Relaxed structures: P42/mnm ZnF2(101) on P42/mnm FeF2(101)

1 cell of ZnF2(101) on 1 of FeF2(101), with [010] along [010]; the film is strained by +1.1% and −1.4% in the plane and +0.2% along its normal. The learned potential PET-MAD placed the film on the substrate, for up to three pairs of terminations. DFT then relaxed up to 6 Å on each side of the interface, with the rest of the substrate held and the rest of the film rigid, and the same atoms of each slab alone.

The interface (64 F, 18 Fe and 14 Zn atoms), relaxed in r2SCAN+rVV10:
96
Lattice="4.6183 0 0 0 5.6939 0 0 0 56" pbc="T T F"
F 1.363 2.624 7.5
F 0.939 5.47 7.501
Fe 2.155 1.055 8.295
Fe 0.147 3.9 8.297
F 3.688 2.197 8.981
F 3.237 5.049 8.981
F 1.393 0.871 10.139
F 0.915 3.713 10.138
Fe 4.576 2.07 10.842
Fe 2.347 4.917 10.84
F 3.708 0.433 11.648
F 3.216 3.282 11.647
F 0.918 2.019 12.656
F 1.391 4.866 12.656
Fe 0 0.301 13.47
Fe 2.309 3.148 13.47
F 3.227 1.429 14.284
F 3.7 4.276 14.284
F 0.918 0.071 15.358
F 1.391 2.918 15.358
Fe 2.309 1.2 16.171
Fe 0 4.047 16.171
F 3.7 2.328 16.985
F 3.227 5.175 16.985
F 1.391 0.97 18.059
F 0.918 3.817 18.059
Fe 0 2.099 18.873
Fe 2.309 4.946 18.873
F 3.7 0.38 19.686
F 3.227 3.227 19.686
F 0.918 1.869 20.76
F 1.391 4.716 20.76
Fe 0 0.15 21.574
Fe 2.309 2.997 21.574
F 3.227 1.279 22.388
F 3.7 4.126 22.388
F 1.391 2.768 23.462
F 0.918 5.615 23.462
Fe 2.309 1.049 24.275
Fe 0 3.896 24.275
F 3.7 2.178 25.089
F 3.227 5.025 25.089
F 1.371 0.925 26.143
F 0.94 3.773 26.143
Fe 0.004 2.097 26.957
Fe 2.307 4.944 26.958
F 3.664 0.431 27.774
F 3.266 3.278 27.774
F 0.961 1.973 28.81
F 1.351 4.82 28.811
Fe 0.007 0.31 29.635
Fe 2.307 3.157 29.635
F 3.261 1.48 30.465
F 3.671 4.326 30.465
F 0.972 0.146 31.472
F 1.341 2.993 31.472
Zn 2.302 1.418 32.268
Zn 0.011 4.265 32.268
F 3.663 2.666 33.06
F 3.269 5.513 33.06
F 1.356 1.323 34.054
F 0.956 4.17 34.054
Zn 4.617 2.565 34.851
Zn 2.313 5.412 34.85
F 3.674 0.955 35.653
F 3.257 3.802 35.652
F 0.942 2.46 36.647
F 1.371 5.307 36.647
Zn 0.002 0.837 37.45
Zn 2.311 3.685 37.45
F 3.253 2.063 38.255
F 3.68 4.908 38.255
F 0.942 0.701 39.257
F 1.371 3.548 39.256
Zn 2.311 1.925 40.06
Zn 0.002 4.771 40.06
F 3.253 0.304 40.864
F 3.68 3.148 40.865
F 1.371 1.788 41.866
F 0.942 4.635 41.866
Zn 2.311 0.165 42.669
Zn 0.002 3.011 42.669
F 3.68 1.389 43.474
F 3.253 4.238 43.474
F 1.377 0.061 44.476
F 0.941 2.907 44.475
Zn 0.04 1.291 45.287
Zn 2.276 4.14 45.287
F 3.246 2.51 45.998
F 3.689 5.358 46.001
F 0.943 1.162 47.145
F 1.378 4.008 47.147
Zn 2.465 2.324 47.836
Zn 4.475 5.173 47.836
F 3.264 0.764 48.635
F 3.675 3.612 48.634

The strained slab of P42/mnm ZnF2(101) alone (28 F and 14 Zn atoms), relaxed in r2SCAN+rVV10:
42
Lattice="4.6183 0 0 0 5.6939 0 0 0 30.24" pbc="T T F"
F 0.95 0.292 6.548
F 1.363 3.139 6.545
Zn 2.161 1.577 7.344
Zn 0.152 4.422 7.346
F 3.688 2.73 8.033
F 3.246 5.58 8.032
F 1.383 1.387 9.181
F 0.934 4.231 9.18
Zn 4.586 2.601 9.894
Zn 2.348 5.449 9.892
F 3.688 0.983 10.703
F 3.247 3.831 10.702
F 0.945 2.503 11.707
F 1.373 5.35 11.707
Zn 0.005 0.88 12.51
Zn 2.313 3.727 12.51
F 3.255 2.106 13.315
F 3.682 4.951 13.315
F 0.945 0.743 14.316
F 1.373 3.59 14.316
Zn 2.313 1.967 15.12
Zn 0.005 4.814 15.119
F 3.255 0.346 15.924
F 3.682 3.191 15.924
F 1.373 1.83 16.926
F 0.945 4.677 16.926
Zn 2.313 0.208 17.729
Zn 0.005 3.054 17.729
F 3.682 1.431 18.534
F 3.255 4.28 18.534
F 1.379 0.104 19.536
F 0.943 2.95 19.535
Zn 0.043 1.334 20.346
Zn 2.279 4.183 20.347
F 3.248 2.553 21.058
F 3.692 5.401 21.061
F 0.945 1.205 22.205
F 1.38 4.051 22.207
Zn 2.467 2.366 22.895
Zn 4.478 5.215 22.896
F 3.267 0.806 23.695
F 3.677 3.654 23.694
